Relaxed structures: Pnma LaLuO3(100) on R-3m NaInS2(10-14)

2 cells of LaLuO3(100) on 3 of NaInS2(10-14), with [010] along [20-2-1]; the film is strained by −1.1% and −4.7% in the plane and +2.6% along its normal. The learned potential PET-MAD placed the film on the substrate, for up to three pairs of terminations. DFT then relaxed up to 6 Å on each side of the interface, with the rest of the substrate held and the rest of the film rigid, and the same atoms of each slab alone.

The interface (21 In, 28 La, 28 Lu, 21 Na, 84 O and 42 S atoms), relaxed in r2SCAN+rVV10:
224
Lattice="0 7.9018 0 -11.4229 0 0 0 0 53.76" pbc="T T F"
S -9.515 6.941 7.266
S -5.707 6.941 7.266
S -1.899 6.941 7.266
Na -11.42 4.764 7.426
Na -7.612 4.764 7.426
Na -3.805 4.764 7.426
S -9.521 2.556 7.565
S -5.713 2.556 7.565
S -1.905 2.556 7.565
In -11.42 0.693 7.701
In -7.612 0.693 7.701
In -3.805 0.693 7.701
S -7.615 0.837 10.237
S -3.807 0.837 10.237
S 0 0.837 10.237
In -9.519 2.686 10.214
In -5.711 2.686 10.214
In -1.904 2.686 10.214
Na -9.519 6.601 10.175
Na -5.711 6.601 10.175
Na -1.904 6.601 10.175
S -7.615 4.488 10.306
S -3.808 4.488 10.306
S 0 4.488 10.306
S -9.519 2.686 12.873
S -5.711 2.686 12.873
S -1.904 2.686 12.873
Na -7.615 0.563 12.972
Na -3.808 0.563 12.972
Na 0 0.563 12.972
In -7.615 4.514 12.972
In -3.808 4.514 12.972
In 0 4.514 12.972
S -9.519 6.342 13.071
S -5.711 6.342 13.071
S -1.904 6.342 13.071
S -7.615 4.521 15.613
S -3.808 4.521 15.613
S 0 4.521 15.613
Na -9.519 2.398 15.712
Na -5.711 2.398 15.712
Na -1.904 2.398 15.712
In -9.519 6.348 15.712
In -5.711 6.348 15.712
In -1.904 6.348 15.712
S -7.615 0.275 15.811
S -3.808 0.275 15.811
S 0 0.275 15.811
S -9.519 6.355 18.353
S -5.711 6.355 18.353
S -1.904 6.355 18.353
In -7.615 0.281 18.452
In -3.808 0.281 18.452
In 0 0.281 18.452
Na -7.615 4.232 18.452
Na -3.808 4.232 18.452
Na 0 4.232 18.452
S -9.519 2.109 18.55
S -5.711 2.109 18.55
S -1.904 2.109 18.55
S -7.627 0.287 21.055
S -3.788 0.27 21.096
S -0.002 0.289 21.14
In -5.672 2.099 21.149
S -7.636 4.016 21.13
Na -9.548 6.076 21.129
Na -5.641 6.064 21.107
In -9.54 2.14 21.186
In -1.903 2.116 21.24
S -3.756 3.904 21.32
Na -1.918 6.045 21.362
S -11.414 3.987 21.471
In -7.477 4.045 23.619
S -5.832 2.12 23.726
S -9.395 2.158 23.75
S -5.516 5.76 23.805
Na -7.495 7.878 23.811
S -1.979 1.978 23.889
Na -11.277 0.019 24.15
Na -3.984 0.056 24.128
In -3.895 3.825 24.077
In -0.027 3.607 24.188
S -1.804 5.492 24.579
S -8.742 5.685 24.97
O -4.697 3.668 26.141
O -4.871 0.12 26.31
O -10.865 3.623 26.26
O -10.76 0.062 26.366
La -5.755 5.858 26.824
O -8.087 1.864 26.854
O -2.268 1.881 27.082
La -0.177 5.864 27.079
Lu -8.851 3.825 27.23
Lu -8.836 7.821 27.306
Lu -3.086 0.003 27.435
La -5.892 1.901 27.437
Lu -3.002 3.799 27.405
O -3.582 5.846 27.638
La -0.101 1.823 27.674
O -9.443 5.811 27.812
O -6.961 4.263 28.288
O -6.973 7.341 28.374
O -1.29 4.365 28.592
O -1.296 7.358 28.568
O -9.803 3.357 29.094
O -9.777 0.366 29.155
O -4.061 0.365 29.219
O -4.072 3.401 29.155
O -6.571 1.88 29.898
La -8.599 5.826 29.989
La -2.923 5.835 30.032
O -0.814 1.878 30.077
Lu -5.867 3.84 30.262
Lu -0.123 3.859 30.346
Lu -5.875 7.821 30.279
Lu -0.128 7.8 30.367
O -5.223 5.827 30.596
La -8.761 1.885 30.695
La -3.04 1.893 30.724
O -10.831 5.829 30.659
O -7.611 4.254 31.497
O -7.61 7.389 31.515
O -1.88 4.311 31.551
O -1.876 7.342 31.56
O -10.472 0.358 32.205
O -4.761 0.358 32.205
O -10.471 3.403 32.204
O -4.76 3.403 32.204
La -5.903 5.831 33.034
La -0.191 5.831 33.034
O -7.986 1.88 33.071
O -2.274 1.88 33.071
Lu -8.688 3.856 33.389
Lu -2.977 3.856 33.389
Lu -8.689 7.807 33.388
Lu -2.977 7.807 33.388
La -5.761 1.88 33.74
La -0.049 1.88 33.74
O -9.392 5.831 33.709
O -3.681 5.831 33.709
O -6.903 4.309 34.569
O -1.191 4.309 34.569
O -6.899 7.356 34.566
O -1.188 7.356 34.566
O -9.756 0.357 35.265
O -4.045 0.357 35.265
O -9.758 3.403 35.264
O -4.046 3.403 35.264
O -6.533 1.881 36.124
O -0.821 1.881 36.124
La -8.616 5.831 36.093
La -2.905 5.831 36.093
Lu -5.832 3.858 36.442
Lu -0.12 3.858 36.442
Lu -5.831 7.807 36.443
Lu -0.12 7.807 36.443
La -8.758 1.881 36.797
La -3.046 1.881 36.797
O -10.838 5.832 36.766
O -5.126 5.832 36.766
O -7.615 4.31 37.628
O -1.903 4.31 37.628
O -7.617 7.354 37.627
O -1.906 7.354 37.627
O -10.472 0.358 38.319
O -4.761 0.358 38.319
O -10.471 3.403 38.318
O -4.76 3.403 38.318
La -5.903 5.831 39.148
La -0.191 5.831 39.148
O -7.986 1.88 39.185
O -2.274 1.88 39.185
Lu -8.688 3.856 39.503
Lu -2.977 3.856 39.503
Lu -8.689 7.807 39.502
Lu -2.977 7.807 39.502
O -9.392 5.831 39.823
O -3.681 5.831 39.823
La -5.761 1.88 39.854
La -0.049 1.88 39.854
O -6.903 4.309 40.683
O -1.191 4.309 40.683
O -6.899 7.356 40.68
O -1.188 7.356 40.68
O -9.756 0.357 41.379
O -4.045 0.357 41.379
O -9.758 3.403 41.378
O -4.046 3.403 41.378
La -8.612 5.832 42.165
La -2.9 5.832 42.165
O -6.518 1.882 42.277
O -0.807 1.882 42.277
Lu -5.804 3.865 42.584
Lu -0.092 3.865 42.584
Lu -5.803 7.8 42.584
Lu -0.092 7.8 42.584
O -10.804 5.833 42.92
O -5.093 5.833 42.92
La -8.789 1.88 42.961
La -3.078 1.88 42.961
O -7.628 4.302 43.709
O -1.917 4.302 43.709
O -7.63 7.361 43.707
O -1.918 7.361 43.707
O -10.368 0.388 44.403
O -4.656 0.388 44.403
O -10.368 3.372 44.403
O -4.656 3.372 44.403
O -8.151 1.881 45.427
O -2.439 1.881 45.427
La -5.795 5.832 45.4
La -0.084 5.832 45.4
Lu -8.546 3.969 45.562
Lu -2.835 3.969 45.562
Lu -8.546 7.695 45.56
Lu -2.835 7.695 45.56
La -5.875 1.881 45.92
La -0.164 1.881 45.92
O -9.364 5.831 46.088
O -3.653 5.831 46.088
O -6.644 3.998 46.512
O -0.933 3.998 46.512
O -6.645 7.663 46.51
O -0.934 7.663 46.51

The strained slab of Pnma LaLuO3(100) alone (28 La, 28 Lu and 84 O atoms), relaxed in r2SCAN+rVV10:
140
Lattice="0 7.9018 0 -11.4229 0 0 0 0 33.6" pbc="T T F"
O -10.726 0.045 6.771
O -5.015 0.045 6.771
O -10.727 3.72 6.771
O -5.015 3.719 6.771
O -8.034 1.882 7.17
O -2.322 1.882 7.17
La -5.79 5.833 7.367
La -0.079 5.833 7.367
Lu -8.83 0.017 7.698
Lu -3.119 0.017 7.698
Lu -8.831 3.748 7.698
Lu -3.119 3.748 7.698
O -9.14 5.833 7.742
O -3.428 5.833 7.742
La -5.88 1.882 7.87
La -0.169 1.882 7.87
O -7.015 4.317 8.865
O -1.304 4.317 8.865
O -7.015 7.349 8.865
O -1.304 7.349 8.865
O -9.757 0.343 9.532
O -4.046 0.343 9.532
O -9.757 3.421 9.532
O -4.046 3.421 9.531
La -8.571 5.833 10.3
La -2.859 5.833 10.3
O -6.549 1.882 10.355
O -0.838 1.882 10.355
Lu -5.849 3.849 10.672
Lu -0.138 3.849 10.672
Lu -5.849 7.817 10.672
Lu -0.138 7.817 10.672
O -10.852 5.833 10.92
O -5.14 5.833 10.92
La -8.751 1.882 11.071
La -3.04 1.882 11.071
O -7.585 4.32 11.893
O -1.873 4.32 11.893
O -7.586 7.346 11.892
O -1.874 7.346 11.892
O -10.462 0.36 12.555
O -4.75 0.36 12.555
O -10.461 3.404 12.553
O -4.749 3.404 12.553
O -7.976 1.881 13.421
O -2.264 1.881 13.421
La -5.892 5.833 13.383
La -0.181 5.833 13.383
Lu -8.678 3.857 13.738
Lu -2.966 3.857 13.738
Lu -8.678 7.808 13.738
Lu -2.967 7.808 13.738
La -5.75 1.882 14.089
La -0.039 1.882 14.089
O -9.382 5.832 14.058
O -3.671 5.832 14.058
O -6.893 4.311 14.918
O -1.181 4.311 14.918
O -6.889 7.358 14.916
O -1.177 7.358 14.916
O -9.746 0.358 15.615
O -4.035 0.358 15.615
O -9.747 3.405 15.614
O -4.036 3.405 15.614
La -8.606 5.833 16.443
La -2.895 5.833 16.443
O -6.522 1.883 16.474
O -0.811 1.883 16.474
Lu -5.822 3.86 16.792
Lu -0.11 3.86 16.792
Lu -5.821 7.808 16.793
Lu -0.11 7.808 16.793
La -8.748 1.882 17.146
La -3.036 1.882 17.146
O -10.827 5.834 17.115
O -5.116 5.834 17.115
O -7.604 4.312 17.978
O -1.893 4.312 17.978
O -7.607 7.356 17.977
O -1.896 7.356 17.977
O -10.462 0.36 18.669
O -4.75 0.36 18.669
O -10.461 3.404 18.667
O -4.749 3.404 18.667
O -7.976 1.881 19.535
O -2.264 1.881 19.535
La -5.892 5.833 19.497
La -0.181 5.833 19.497
Lu -8.678 3.857 19.852
Lu -2.966 3.857 19.852
Lu -8.678 7.808 19.852
Lu -2.967 7.808 19.852
La -5.75 1.882 20.203
La -0.039 1.882 20.203
O -9.382 5.832 20.172
O -3.671 5.832 20.172
O -6.893 4.311 21.032
O -1.181 4.311 21.032
O -6.889 7.358 21.03
O -1.177 7.358 21.03
O -9.746 0.358 21.729
O -4.035 0.358 21.729
O -9.747 3.405 21.728
O -4.036 3.405 21.728
La -8.602 5.833 22.515
La -2.89 5.833 22.515
O -6.508 1.883 22.626
O -0.797 1.883 22.626
Lu -5.794 3.866 22.934
Lu -0.082 3.866 22.934
Lu -5.793 7.802 22.933
Lu -0.082 7.802 22.933
La -8.779 1.882 23.31
La -3.068 1.882 23.31
O -10.794 5.834 23.269
O -5.082 5.834 23.269
O -7.618 4.303 24.058
O -1.907 4.303 24.058
O -7.62 7.362 24.057
O -1.908 7.362 24.057
O -10.357 0.39 24.753
O -4.646 0.39 24.753
O -10.357 3.374 24.753
O -4.646 3.374 24.753
La -5.785 5.833 25.75
La -0.074 5.833 25.75
O -8.14 1.882 25.777
O -2.429 1.882 25.777
Lu -8.536 3.971 25.911
Lu -2.825 3.971 25.911
Lu -8.536 7.696 25.91
Lu -2.825 7.696 25.91
La -5.865 1.882 26.27
La -0.153 1.882 26.27
O -9.354 5.832 26.437
O -3.643 5.832 26.437
O -6.634 3.999 26.862
O -0.923 3.999 26.862
O -6.635 7.665 26.86
O -0.923 7.665 26.86
